Relaxed structures from a DFT study of interstitial O near the interface of SiO2 on Si(110)

They can include metastable forms and reference structures, such as a clean host or a free molecule. Learned potentials proposed many of the starting structures, and made any amorphous part.

A periodic cell (H6O74Si152), relaxed in HSE06:
232
Lattice="10.8886 0 0 0 11.5491 0 -0.1241 0.8352 31.0585" pbc="T T T"
Si 1.506 4.097 0.528
Si 1.493 0.319 0.628
Si 7.913 2.165 0.621
Si 7.939 6.08 0.65
Si 2.846 6.051 0.677
Si 1.419 7.902 0.683
Si 2.708 9.869 0.719
Si 6.612 0.217 0.835
Si 2.897 2.205 0.767
Si 8.047 9.929 0.813
Si 6.653 4.133 0.852
Si 6.671 8.035 0.871
Si 9.486 2.202 2.422
Si 0.011 4.117 2.426
Si -0.006 0.301 2.494
Si 9.501 6.039 2.45
Si 10.86 7.959 2.552
Si 9.525 9.911 2.619
Si 4.049 6.041 2.694
Si 3.975 9.885 2.699
Si 5.324 0.252 2.759
Si 4.034 2.209 2.788
Si 5.378 4.121 2.78
Si 5.359 7.993 2.779
Si 8.161 2.196 4.425
Si 8.165 6.041 4.449
Si 1.271 0.281 4.502
Si 1.264 4.128 4.463
Si 2.628 6.044 4.546
Si 1.274 7.964 4.525
Si 8.158 9.9 4.547
Si 6.797 0.271 4.563
Si 2.609 2.207 4.608
Si 6.815 4.121 4.587
Si 6.808 7.969 4.595
Si 2.61 9.897 4.576
Si 10.827 0.273 6.443
Si 9.475 2.195 6.383
Si 10.822 4.126 6.408
Si 4.031 6.043 6.444
Si 9.47 6.049 6.415
Si 5.394 0.275 6.455
Si 4.03 2.202 6.476
Si 5.402 4.123 6.467
Si 5.398 7.969 6.479
Si 10.826 7.967 6.457
Si 4.03 9.896 6.458
Si 9.48 9.896 6.478
Si 8.101 2.197 8.298
Si 1.31 4.124 8.334
Si 8.098 6.049 8.338
Si 1.317 0.27 8.362
Si 6.742 0.271 8.371
Si 2.67 2.199 8.386
Si 6.745 4.122 8.38
Si 2.674 6.047 8.365
Si 1.314 7.969 8.37
Si 6.739 7.972 8.407
Si 2.675 9.892 8.385
Si 8.099 9.896 8.381
Si 9.475 2.193 10.198
Si 4.024 2.196 10.303
Si 5.379 4.127 10.29
Si 10.827 4.127 10.251
Si 9.466 6.05 10.252
Si 4.023 6.051 10.293
Si 5.387 7.973 10.334
Si 10.829 7.969 10.287
Si 4.019 9.89 10.32
Si 9.474 9.893 10.287
Si 5.377 11.814 10.284
Si 10.834 11.816 10.281
Si 8.09 2.192 12.085
Si 2.638 2.195 12.2
Si 1.294 4.129 12.184
Si 6.752 4.131 12.187
Si 2.654 6.059 12.204
Si 8.117 6.055 12.184
Si 1.284 7.969 12.225
Si 2.646 9.881 12.241
Si 8.131 9.892 12.216
Si 1.292 11.811 12.224
Si 6.75 11.799 12.181
Si 6.756 7.982 12.257
Si 9.459 2.192 13.963
Si 4.029 2.178 14.083
Si 5.344 4.13 14.073
Si 10.823 4.116 14.104
Si 4.037 6.085 14.11
Si 9.484 6.06 14.098
Si 9.483 9.892 14.149
Si 5.326 11.781 14.054
Si -0.037 7.975 14.183
Si 5.407 7.991 14.203
Si 3.976 9.866 14.191
Si 10.828 11.825 14.156
Si 7.972 2.172 15.745
Si 1.432 4.1 15.935
Si 6.664 11.793 15.947
Si 2.746 2.159 16.031
Si 6.708 4.134 15.96
Si 8.091 6.037 15.98
Si 2.705 6.056 16.038
Si 8.089 9.931 16.044
Si 1.299 11.849 16.105
Si 1.286 7.963 16.158
Si 6.747 7.989 16.171
Si 2.651 9.897 16.179
O 9.044 2.028 16.956
Si 9.524 5.936 17.821
Si 0.266 4.239 17.915
Si 4.104 2.171 17.963
Si 5.461 4.078 17.953
Si 4.075 5.987 17.965
Si 10.678 7.983 18.022
Si 9.431 10.007 17.971
Si 5.435 11.786 17.954
Si 5.34 7.93 18.126
Si 0.067 11.799 18.142
Si 4.023 9.936 18.155
Si 9.895 2.336 18.29
O 8.612 5.52 19.135
H 3.214 2.187 19.159
O 6.464 4.008 19.261
O 1.19 4.421 19.27
O 6.447 11.721 19.254
O 8.825 2.808 19.426
O 3.224 6.046 19.374
O 8.536 10.109 19.354
O 1.069 11.5 19.391
O 6.101 7.669 19.585
O 3.27 10.165 19.619
Si 7.989 4.161 19.757
Si 2.029 5.402 20.236
Si 7.411 10.869 20.225
Si 0.327 7.93 20.316
Si 1.913 10.588 20.41
O 1.092 6.581 20.803
O 1.137 9.239 20.815
H 9.896 7.951 20.973
Si 6.122 8.195 21.109
O 6.629 9.729 21.062
O 8.078 4.302 21.334
O 8.042 11.912 21.282
O 2.596 4.564 21.477
O 4.656 8.203 21.806
O 2.062 11.444 21.761
O 7.033 7.248 22.079
O 3.115 2.127 22.369
O 5.003 3.983 22.417
Si 3.406 3.706 22.547
Si 7.711 0.822 22.795
Si 8.696 4.622 22.767
Si 2.122 0.991 22.946
O 6.646 2.022 22.852
O 9.201 6.165 22.868
O 9.938 3.672 23.135
Si 8.119 7.299 23.296
O 0.728 1.691 23.394
Si 4.473 8.341 23.408
O 9.072 1.218 23.54
Si 6.115 3.413 23.459
O 8.45 8.887 23.463
O 7.017 11.155 23.563
O 7.401 4.361 23.723
O 3.257 9.318 23.773
Si 10.217 2.279 23.92
O 4.11 6.88 24.019
O 5.857 8.904 24.044
O 2.956 4.06 24.068
Si 7.249 9.717 24.209
O 2.708 11.81 24.27
H 0.413 9.224 24.572
O 0.822 10.088 24.585
Si 2.415 10.29 24.756
O 5.343 3.263 24.883
O 7.824 6.888 24.857
Si 3.895 3.806 25.371
O 10.108 2.574 25.52
Si 3.601 6.708 25.549
O 1.999 6.966 25.65
O 7.609 9.949 25.763
O 10.285 7.175 25.94
O 9.071 4.909 26.124
O 3.998 5.245 26.112
Si 8.804 6.501 26.09
H 6.682 0.727 26.287
O 3.232 2.696 26.318
O 2.869 10.034 26.293
O 4.362 7.853 26.381
Si 9.46 3.457 26.715
Si 0.804 7.044 26.733
Si 6.775 10.905 26.785
O 5.313 10.285 26.956
Si 4.075 9.288 27.069
O 8.132 2.818 27.399
O 8.124 7.046 27.446
O 1.363 1.3 27.6
Si 2.635 2.279 27.743
O 0.885 5.764 27.685
O 1.012 8.307 27.701
O 10.483 3.59 27.965
O 7.478 10.878 28.237
O 9.858 12.022 28.372
O 2.165 3.624 28.515
O 9.681 9.426 28.513
O 3.736 1.488 28.626
Si 0.787 4.461 28.606
O 3.863 8.915 28.63
O 7.351 4.956 28.706
Si 7.444 3.36 28.765
Si 7.396 6.551 28.792
Si 0.533 12.117 28.771
O 5.926 2.833 28.853
O 5.89 7.142 28.873
Si 0.352 9.18 28.869
O 1.105 10.611 28.942
Si 8.924 10.802 28.898
Si 4.745 7.998 29.637
Si 4.799 2.059 29.696
O 8.288 2.927 30.09
O 8.269 6.973 30.102
O 0.663 1.324 30.196
O 0.54 4.857 30.154
O 0.464 8.508 30.329
O 3.735 7.008 30.428
O 8.824 10.874 30.501
O 5.514 0.893 30.552
H 3.527 10.702 30.638
O 3.997 3.031 30.709
O 5.499 8.988 30.66
H 5.573 5.034 30.778

A periodic cell (H6O74Si152, charge +1, net moment 1 μB), relaxed in HSE06:
232
Lattice="10.8886 0 0 0 11.5491 0 -0.1241 0.8352 31.0585" pbc="T T T"
Si 1.504 4.097 0.517
Si 1.492 0.319 0.614
Si 7.912 2.163 0.611
Si 7.938 6.079 0.64
Si 2.848 6.049 0.666
Si 1.418 7.902 0.671
Si 2.708 9.867 0.708
Si 6.61 0.216 0.828
Si 2.898 2.204 0.756
Si 6.651 4.134 0.843
Si 8.048 9.929 0.802
Si 6.669 8.036 0.862
Si 9.484 2.204 2.412
Si 0.011 4.115 2.416
Si 9.499 6.041 2.443
Si -0.005 0.298 2.485
Si 10.861 7.957 2.544
Si 9.523 9.913 2.611
Si 4.048 6.044 2.687
Si 3.971 9.887 2.691
Si 5.323 0.25 2.754
Si 4.031 2.212 2.781
Si 5.379 4.119 2.773
Si 5.36 7.992 2.775
Si 8.161 2.193 4.414
Si 8.166 6.039 4.441
Si 1.268 0.285 4.493
Si 1.261 4.131 4.453
Si 2.63 6.041 4.54
Si 1.271 7.967 4.518
Si 8.159 9.898 4.54
Si 6.793 0.274 4.558
Si 2.61 2.204 4.603
Si 6.811 4.125 4.582
Si 6.805 7.973 4.592
Si 2.611 9.893 4.572
Si 10.828 0.269 6.438
Si 9.472 2.2 6.373
Si 10.824 4.122 6.401
Si 4.027 6.048 6.441
Si 9.467 6.053 6.41
Si 5.395 0.272 6.453
Si 4.026 2.206 6.473
Si 5.402 4.12 6.463
Si 5.399 7.966 6.479
Si 10.827 7.964 6.454
Si 4.025 9.9 6.456
Si 9.476 9.9 6.473
Si 8.105 2.192 8.293
Si 1.304 4.13 8.331
Si 8.101 6.044 8.336
Si 1.311 0.276 8.36
Si 6.739 0.275 8.37
Si 2.671 2.196 8.385
Si 6.741 4.126 8.379
Si 2.674 6.044 8.363
Si 1.308 7.974 8.371
Si 6.736 7.976 8.408
Si 2.675 9.889 8.386
Si 8.102 9.891 8.382
Si 9.473 2.198 10.195
Si 4.02 2.201 10.304
Si 5.379 4.124 10.292
Si 10.83 4.123 10.253
Si 4.018 6.056 10.295
Si 9.462 6.054 10.255
Si 5.388 7.969 10.338
Si 10.831 7.965 10.293
Si 4.014 9.895 10.324
Si 9.47 9.897 10.292
Si 5.378 11.81 10.287
Si 10.836 11.812 10.286
Si 8.089 2.189 12.082
Si 2.641 2.191 12.207
Si 1.293 4.133 12.188
Si 6.746 4.135 12.192
Si 2.657 6.056 12.211
Si 8.117 6.051 12.187
Si 1.281 7.972 12.233
Si 8.13 9.889 12.224
Si 1.289 11.815 12.23
Si 6.745 11.803 12.187
Si 6.752 7.986 12.264
Si 2.648 9.878 12.25
Si 9.456 2.196 13.955
Si 4.027 2.182 14.093
Si 5.347 4.127 14.085
Si 10.823 4.113 14.109
Si 4.035 6.086 14.119
Si 9.481 6.062 14.102
Si 5.329 11.78 14.068
Si -0.038 7.973 14.191
Si 5.408 7.988 14.213
Si 3.974 9.869 14.202
Si 9.48 9.895 14.157
Si 10.827 11.825 14.165
Si 7.977 2.172 15.748
Si 1.426 4.102 15.945
Si 2.743 2.158 16.042
Si 6.707 4.135 15.976
Si 8.091 6.035 15.984
Si 2.7 6.056 16.043
Si 6.668 11.795 15.96
Si 8.091 9.928 16.052
Si 1.295 11.851 16.114
Si 1.281 7.965 16.168
Si 6.747 7.99 16.18
Si 2.649 9.897 16.188
O 9.096 2.036 16.916
Si 9.523 5.937 17.829
Si 0.267 4.239 17.932
Si 4.1 2.171 17.974
Si 5.451 4.083 17.969
Si 4.067 5.994 17.973
Si 10.677 7.981 18.035
Si 9.431 10.005 17.982
Si 5.435 11.788 17.966
Si 5.34 7.931 18.135
Si 4.023 9.936 18.165
Si 0.063 11.798 18.155
Si 9.892 2.336 18.289
O 8.597 5.517 19.128
H 3.204 2.183 19.165
O 6.44 4.027 19.284
O 1.195 4.423 19.278
O 6.449 11.723 19.258
O 8.779 2.8 19.383
O 3.212 6.063 19.375
O 8.53 10.106 19.357
O 1.073 11.498 19.394
O 6.102 7.669 19.587
O 3.268 10.161 19.622
Si 7.976 4.16 19.758
Si 2.029 5.407 20.249
Si 7.41 10.868 20.235
Si 0.322 7.931 20.333
Si 1.914 10.588 20.42
O 1.083 6.58 20.814
O 1.135 9.24 20.822
H 9.887 7.957 20.978
Si 6.121 8.193 21.115
O 6.625 9.729 21.063
O 8.109 4.286 21.33
O 8.047 11.913 21.283
O 2.608 4.571 21.481
O 4.653 8.2 21.806
O 2.067 11.447 21.764
O 7.035 7.244 22.077
O 3.121 2.13 22.365
O 5.011 3.985 22.418
Si 3.415 3.708 22.551
Si 7.717 0.824 22.799
Si 8.71 4.62 22.769
O 6.651 2.023 22.852
O 9.206 6.167 22.863
Si 2.132 0.995 22.95
O 9.953 3.677 23.144
Si 8.122 7.297 23.295
O 0.738 1.692 23.397
Si 4.472 8.341 23.409
O 9.081 1.222 23.536
Si 6.123 3.414 23.46
O 8.451 8.885 23.462
O 7.025 11.156 23.565
O 7.41 4.362 23.717
O 3.255 9.316 23.773
Si 10.226 2.279 23.923
O 4.114 6.878 24.02
O 5.857 8.906 24.04
O 2.964 4.06 24.071
Si 7.251 9.716 24.209
O 2.721 11.812 24.271
H 0.41 9.238 24.563
O 0.823 10.1 24.582
Si 2.416 10.293 24.754
O 5.353 3.266 24.886
O 7.825 6.885 24.854
Si 3.904 3.808 25.373
O 10.114 2.569 25.523
Si 3.605 6.707 25.549
O 2.003 6.963 25.648
O 7.606 9.945 25.765
O 10.287 7.172 25.936
O 9.073 4.906 26.122
O 4.005 5.245 26.116
Si 8.807 6.498 26.084
H 6.683 0.728 26.286
O 3.241 2.697 26.321
O 2.865 10.034 26.293
O 4.363 7.854 26.382
Si 9.462 3.455 26.711
Si 0.806 7.041 26.727
Si 6.772 10.905 26.782
O 5.31 10.288 26.959
Si 4.073 9.29 27.066
O 8.131 2.818 27.395
O 8.127 7.042 27.442
O 1.365 1.297 27.594
Si 2.635 2.277 27.739
O 0.887 5.763 27.683
O 1.013 8.304 27.698
O 10.481 3.587 27.966
O 7.474 10.877 28.237
O 9.858 12.021 28.365
O 2.163 3.618 28.52
O 9.679 9.423 28.513
O 3.731 1.484 28.63
Si 0.786 4.459 28.599
O 3.859 8.916 28.63
O 7.349 4.955 28.715
Si 7.444 3.36 28.757
Si 7.398 6.551 28.785
Si 0.532 12.114 28.761
O 5.929 2.828 28.853
O 5.893 7.144 28.874
Si 0.351 9.178 28.861
O 1.103 10.609 28.946
Si 8.922 10.802 28.889
Si 4.744 7.999 29.628
Si 4.799 2.055 29.691
O 8.289 2.926 30.086
O 8.27 6.975 30.099
O 0.659 1.322 30.19
O 0.537 4.856 30.15
O 0.463 8.504 30.324
O 3.738 7.006 30.425
O 8.826 10.878 30.497
O 5.51 0.889 30.553
H 3.533 10.704 30.633
O 4.005 3.031 30.712
O 5.492 8.987 30.661
H 5.565 5.033 30.775

A periodic cell (H12O147Si304), relaxed in HSE06:
463
Lattice="10.8886 11.5491 0 -10.8886 11.5491 0 -0.1241 0.8352 31.0585" pbc="T T T"
Si 1.526 4.1 0.541
Si 1.523 15.638 0.544
Si -2.932 6.084 0.649
Si -9.381 11.864 0.641
Si 1.511 11.863 0.639
Si -2.959 13.712 0.636
Si 7.93 13.715 0.65
Si 2.868 6.051 0.689
Si 1.439 7.901 0.691
Si -8.163 9.866 0.73
Si 2.729 9.866 0.735
Si -2.93 17.63 0.664
Si 2.863 17.593 0.689
Si 1.439 19.447 0.694
Si -2.831 9.931 0.812
Si 8.065 9.927 0.831
Si -4.266 11.767 0.84
Si 2.914 13.748 0.791
Si -7.978 13.752 0.777
Si -4.206 8.035 0.868
Si 6.689 8.034 0.886
Si 6.632 11.765 0.863
Si -4.216 15.682 0.864
Si 6.673 15.685 0.869
Si -1.383 2.203 2.449
Si 0.028 4.12 2.438
Si -1.383 13.749 2.436
Si 0.029 15.664 2.442
Si 0.01 0.299 2.509
Si -1.372 6.042 2.457
Si 0.011 11.846 2.506
Si -1.368 17.587 2.465
Si -0.01 7.96 2.561
Si -1.349 9.909 2.621
Si -0.008 19.506 2.565
Si -1.344 21.457 2.635
Si 4.069 6.04 2.707
Si -6.895 9.881 2.71
Si 3.995 9.882 2.718
Si 4.068 17.587 2.708
Si -5.51 7.991 2.785
Si 5.378 7.992 2.796
Si -5.548 11.799 2.768
Si 5.345 11.799 2.787
Si -6.836 13.757 2.797
Si 4.057 13.756 2.81
Si -5.491 15.669 2.792
Si 5.4 15.67 2.8
Si -2.707 13.744 4.439
Si 1.282 4.128 4.474
Si -2.703 6.042 4.462
Si 1.293 7.965 4.537
Si -9.598 11.829 4.513
Si 1.292 11.829 4.516
Si 8.182 13.746 4.457
Si 1.286 15.675 4.479
Si -2.703 17.589 4.464
Si 1.296 19.51 4.538
Si 2.647 6.044 4.558
Si -4.061 7.969 4.603
Si 6.829 7.968 4.611
Si -8.259 9.895 4.587
Si -2.71 9.9 4.554
Si 2.631 9.896 4.595
Si 8.179 9.898 4.564
Si -4.072 11.819 4.571
Si 6.819 11.819 4.59
Si -8.26 13.755 4.617
Si 2.631 13.754 4.629
Si -4.054 15.669 4.599
Si 6.836 15.671 4.61
Si 2.652 17.591 4.563
Si -1.394 2.195 6.42
Si -0.046 4.126 6.421
Si -1.396 6.05 6.429
Si -1.391 13.743 6.396
Si -0.043 15.673 6.426
Si -1.396 17.596 6.429
Si -0.041 0.273 6.454
Si 4.051 6.043 6.455
Si -5.468 7.969 6.49
Si -0.04 7.969 6.473
Si 5.419 7.968 6.495
Si -6.838 9.895 6.467
Si -1.387 9.896 6.488
Si 4.053 9.897 6.479
Si -5.473 11.824 6.464
Si -0.038 11.822 6.459
Si 5.42 11.824 6.485
Si -6.837 13.751 6.484
Si 4.054 13.751 6.498
Si -5.466 15.671 6.478
Si 5.427 15.671 6.494
Si 4.055 17.591 6.462
Si -0.04 19.514 6.472
Si -1.386 21.443 6.494
Si 1.33 4.124 8.344
Si -2.764 13.745 8.31
Si 8.127 13.746 8.348
Si 2.694 6.048 8.375
Si -2.764 6.051 8.355
Si -4.125 7.972 8.417
Si 1.338 7.973 8.386
Si 6.763 7.971 8.421
Si -8.193 9.892 8.392
Si -2.765 9.896 8.393
Si 2.703 9.896 8.409
Si 8.123 9.893 8.398
Si -9.551 11.82 8.368
Si -4.124 11.82 8.381
Si 1.342 11.82 8.38
Si 6.767 11.821 8.405
Si -8.197 13.748 8.393
Si 2.697 13.748 8.409
Si -4.121 15.67 8.39
Si 1.334 15.672 8.353
Si 6.771 15.672 8.411
Si -2.768 17.596 8.351
Si 2.701 17.592 8.385
Si 1.339 19.514 8.383
Si -1.387 13.741 10.211
Si -1.393 2.196 10.264
Si -0.04 4.128 10.261
Si -1.394 6.057 10.27
Si 4.047 6.054 10.298
Si -5.477 7.97 10.345
Si -0.027 7.977 10.309
Si 5.41 7.975 10.348
Si -6.845 9.887 10.322
Si -1.389 9.897 10.301
Si 4.05 9.897 10.347
Si -5.49 11.813 10.292
Si -0.026 11.817 10.303
Si 5.41 11.82 10.325
Si -6.843 13.745 10.309
Si 4.05 13.746 10.33
Si -5.49 15.675 10.298
Si -0.033 15.673 10.273
Si 5.411 15.671 10.329
Si -1.398 17.595 10.265
Si 4.052 17.594 10.316
Si -0.032 19.512 10.301
Si -1.389 21.439 10.302
Si -0.036 23.366 10.285
Si -2.777 13.739 12.093
Si 1.319 4.136 12.183
Si -2.747 6.056 12.199
Si 2.676 6.064 12.205
Si 1.322 7.986 12.249
Si -8.222 9.877 12.235
Si -2.736 9.893 12.229
Si 8.152 9.892 12.228
Si -9.571 11.806 12.212
Si -4.117 11.799 12.19
Si 6.784 11.808 12.23
Si -8.233 13.745 12.203
Si 2.675 13.743 12.235
Si 8.134 13.744 12.188
Si -4.116 15.677 12.194
Si 1.321 15.672 12.211
Si 6.783 15.676 12.235
Si -2.752 17.6 12.191
Si 2.691 17.594 12.233
Si 1.315 19.507 12.237
Si -4.109 7.982 12.267
Si 6.78 7.981 12.27
Si 2.694 9.9 12.28
Si 1.321 11.815 12.251
Si -1.412 13.737 13.972
Si -1.367 2.194 14.079
Si -0.03 4.129 14.105
Si -1.387 6.066 14.113
Si 4.058 6.085 14.103
Si -5.541 11.783 14.062
Si 5.417 11.817 14.145
Si -6.843 13.727 14.084
Si 4.069 13.73 14.124
Si -5.526 15.675 14.078
Si -0.048 15.659 14.127
Si 5.408 15.663 14.147
Si -1.39 17.601 14.105
Si 4.078 17.615 14.142
Si -0.032 23.36 14.139
Si -5.471 7.991 14.204
Si -0.017 7.979 14.196
Si 5.421 7.99 14.21
Si -6.893 9.868 14.178
Si -1.388 9.895 14.165
Si 4.038 9.899 14.236
Si -0.036 11.826 14.181
Si -0.025 19.517 14.18
Si -1.392 21.433 14.158
Si -2.891 13.714 15.76
Si 1.462 4.111 15.926
Si -2.8 6.058 15.987
Si 2.727 6.066 16.025
Si 8.087 9.899 16.046
Si -4.213 11.794 15.964
Si 6.795 11.85 16.042
Si -8.13 13.711 16.028
Si 8.209 13.752 16.005
Si 1.447 15.643 15.965
Si 6.795 15.649 16.04
Si -4.167 15.671 15.969
Si -2.799 17.579 15.976
Si 2.708 17.605 16.043
Si -8.232 9.892 16.149
Si -2.797 9.928 16.05
Si -9.569 11.844 16.069
Si 1.322 11.849 16.136
Si 2.772 13.71 16.064
Si 1.293 19.507 16.148
Si -4.157 8.004 16.179
Si 1.305 7.969 16.169
Si 6.731 7.966 16.188
Si 2.675 9.9 16.199
O -1.786 13.575 16.944
Si 0.185 4.189 17.831
Si -1.366 5.952 17.812
Si -1.371 17.467 17.809
Si -1.255 2.339 17.895
Si 0.271 15.792 17.942
Si -1.455 21.518 17.948
Si 4.055 5.964 17.965
Si -0.2 7.988 18.029
Si -1.464 10 17.977
Si -5.461 11.784 17.961
Si 5.479 11.792 17.99
Si -6.78 13.721 17.966
Si 4.137 13.724 17.996
Si -5.423 15.625 17.955
Si 5.472 15.653 17.995
Si 4.07 17.543 17.964
Si -0.209 19.504 18.001
Si -0.042 23.39 18.006
Si -5.586 7.954 18.129
Si -6.92 9.968 18.141
Si 5.324 7.91 18.16
Si 4.05 9.945 18.169
Si 0.07 11.777 18.165
Si -0.973 13.875 18.306
O -2.284 5.512 19.116
O 8.612 14.315 19.119
O -2.281 17.058 19.128
H -7.674 13.742 19.159
H 3.24 13.732 19.189
O 1.042 4.276 19.251
O 3.098 5.927 19.3
O 8.558 10.11 19.341
O -4.457 11.703 19.265
O 6.448 11.71 19.318
O -4.432 15.557 19.272
O 1.144 16.042 19.318
O -2.361 10.099 19.361
O 1.031 11.416 19.43
O -10.002 11.686 19.356
O -2.08 14.342 19.41
O 6.389 15.675 19.372
O 3.252 17.565 19.391
O -7.794 10.269 19.521
O -4.808 7.682 19.575
O 6.105 7.656 19.608
O 3.307 10.207 19.631
Si -2.918 4.139 19.697
Si -2.901 15.7 19.753
Si 1.919 5.276 20.181
Si -3.487 10.854 20.234
Si 7.452 10.856 20.245
Si 0.343 7.892 20.316
Si -9.139 10.715 20.324
Si 2.03 16.999 20.267
Si 0.296 19.509 20.29
Si 1.932 10.541 20.432
O 0.966 20.916 20.723
O 1.004 6.473 20.755
O 1.249 9.136 20.826
O 1.167 18.242 20.821
H -1.025 19.44 20.941
H -0.964 7.994 20.99
Si -4.791 8.186 21.104
Si 6.146 8.187 21.13
O -4.27 9.716 21.072
O 6.693 9.705 21.088
O -2.588 4.126 21.253
O -2.856 11.9 21.29
O 8.1 11.897 21.294
O -2.795 15.838 21.329
O 2.536 4.472 21.423
O 2.552 16.149 21.52
O -8.929 11.508 21.704
O -6.265 8.197 21.788
O 4.676 8.226 21.819
O 2.043 11.399 21.787
O -3.9 7.219 22.07
O -3.852 18.775 22.104
O 3.046 13.673 22.337
O -7.752 13.647 22.398
O -5.912 15.538 22.389
O 4.967 15.493 22.38
Si -7.507 15.237 22.525
Si 3.369 15.242 22.545
Si -2.151 4.602 22.711
O -1.704 6.165 22.784
Si -3.21 12.364 22.797
Si 7.734 12.375 22.794
O 6.638 13.55 22.818
O -4.271 13.569 22.832
Si -2.2 16.155 22.771
Si -8.79 12.537 22.939
Si 2.092 12.522 22.948
O -1.681 17.694 22.881
O -0.913 3.724 23.232
O -0.968 15.199 23.153
Si -2.789 7.272 23.267
Si -2.758 18.831 23.313
O 0.737 1.715 23.432
Si -6.447 8.317 23.392
Si 4.495 8.357 23.421
O -2.479 8.866 23.437
O 0.688 13.197 23.397
Si -4.801 14.963 23.433
Si 6.107 14.95 23.402
O 9.073 12.818 23.55
O -2.417 20.417 23.476
O -3.506 4.379 23.587
O -3.909 11.145 23.556
O 7.061 11.154 23.573
O -1.861 12.758 23.567
O -3.513 15.906 23.706
O -7.684 9.265 23.757
O 3.288 9.342 23.791
Si -0.698 13.803 23.935
Si -0.658 2.301 23.964
O 2.933 4.078 24.04
O 4.119 6.894 24.02
O -5.07 8.895 24.031
O 4.107 18.401 24.01
O 5.882 8.909 24.06
O 2.962 15.57 24.084
Si -3.672 9.7 24.189
Si 7.28 9.714 24.218
O -8.203 11.757 24.232
O 2.703 11.825 24.28
H 0.449 9.206 24.584
O 0.841 10.078 24.601
H 0.373 20.747 24.624
O 0.793 21.606 24.618
Si -8.499 10.251 24.748
O -3.048 6.85 24.831
Si 2.432 10.302 24.772
O -5.576 14.811 24.855
O 5.378 14.819 24.851
O -3.051 18.422 24.874
Si -7.021 15.359 25.345
Si 3.929 15.335 25.369
Si 3.598 6.713 25.545
O -0.783 14.101 25.535
Si 3.616 18.237 25.548
O -0.767 2.55 25.569
O 1.995 6.977 25.638
O -3.297 9.924 25.741
O 2.015 18.49 25.667
O 7.642 9.946 25.773
O -0.603 7.155 25.941
O -0.586 18.711 25.946
O -1.827 4.886 26.132
O 3.98 5.243 26.096
Si -2.084 6.479 26.082
O -1.802 16.445 26.137
O 4.026 16.776 26.108
Si -2.066 18.038 26.104
O -8.008 10.013 26.278
O 2.889 10.049 26.31
H -4.206 12.26 26.268
H 6.703 12.268 26.3
O -7.682 14.249 26.295
O 3.299 14.222 26.335
O -6.509 7.839 26.371
O 4.357 7.848 26.392
Si -1.423 3.447 26.746
Si 0.808 7.039 26.731
Si -1.415 14.993 26.73
Si 0.819 18.581 26.746
Si -4.109 10.891 26.772
Si 6.799 10.895 26.794
O -5.57 10.274 26.97
O 5.34 10.268 26.954
Si -6.804 9.271 27.063
Si 4.091 9.287 27.079
O -2.772 7.032 27.432
O -2.745 14.362 27.418
O 8.141 14.353 27.431
O -2.74 18.59 27.459
O -9.514 12.845 27.61
O 1.394 12.844 27.604
O 0.905 5.759 27.68
O 1.016 8.302 27.7
Si -8.246 13.83 27.736
O 0.888 17.31 27.71
O 1.026 19.852 27.705
Si 2.669 13.819 27.751
O -0.403 3.601 27.995
O -0.383 15.123 27.973
O -3.385 10.876 28.214
O 7.495 10.866 28.25
O -1.003 12.02 28.373
O 9.874 12.016 28.387
O 2.177 3.622 28.517
O -1.191 9.423 28.524
O 2.191 15.171 28.507
O -1.189 20.968 28.531
Si 0.804 4.466 28.615
O -7.022 8.893 28.624
O 3.885 8.918 28.643
O -7.129 13.049 28.608
Si 0.807 15.997 28.616
O -3.519 4.95 28.725
O 3.754 13.028 28.654
O -3.512 16.507 28.726
Si -3.483 6.546 28.792
Si -10.339 12.111 28.783
Si 0.56 12.112 28.775
Si -3.427 14.912 28.783
Si 7.458 14.905 28.794
Si -3.47 18.102 28.807
O -4.991 7.131 28.877
Si 0.369 9.176 28.874
O 1.127 10.605 28.945
Si -1.948 10.805 28.893
Si 8.94 10.796 28.913
O -4.947 14.394 28.869
O 5.941 14.38 28.883
O -4.977 18.693 28.883
Si 0.372 20.723 28.878
O 1.124 22.155 28.951
Si -6.136 7.99 29.638
Si 4.766 7.999 29.648
Si -6.079 13.612 29.697
Si 4.814 13.603 29.724
O -2.609 6.978 30.099
O -2.582 14.475 30.106
O 8.305 14.475 30.119
O -2.601 18.528 30.117
O 0.567 4.87 30.162
O -10.208 12.866 30.208
O 0.69 12.866 30.202
O 0.564 16.381 30.167
O 0.487 8.505 30.334
O 0.49 20.049 30.336
O 3.756 7.009 30.439
O 3.749 18.552 30.439
O -2.063 10.884 30.495
O 8.839 10.872 30.516
H -7.346 10.704 30.647
O -5.364 12.446 30.555
O 5.531 12.44 30.583
O -5.379 8.984 30.657
O 5.519 8.986 30.674
H 3.549 10.702 30.655
O -6.888 14.576 30.71
O 4.01 14.579 30.731
H -5.298 16.579 30.791
H 5.588 16.575 30.799
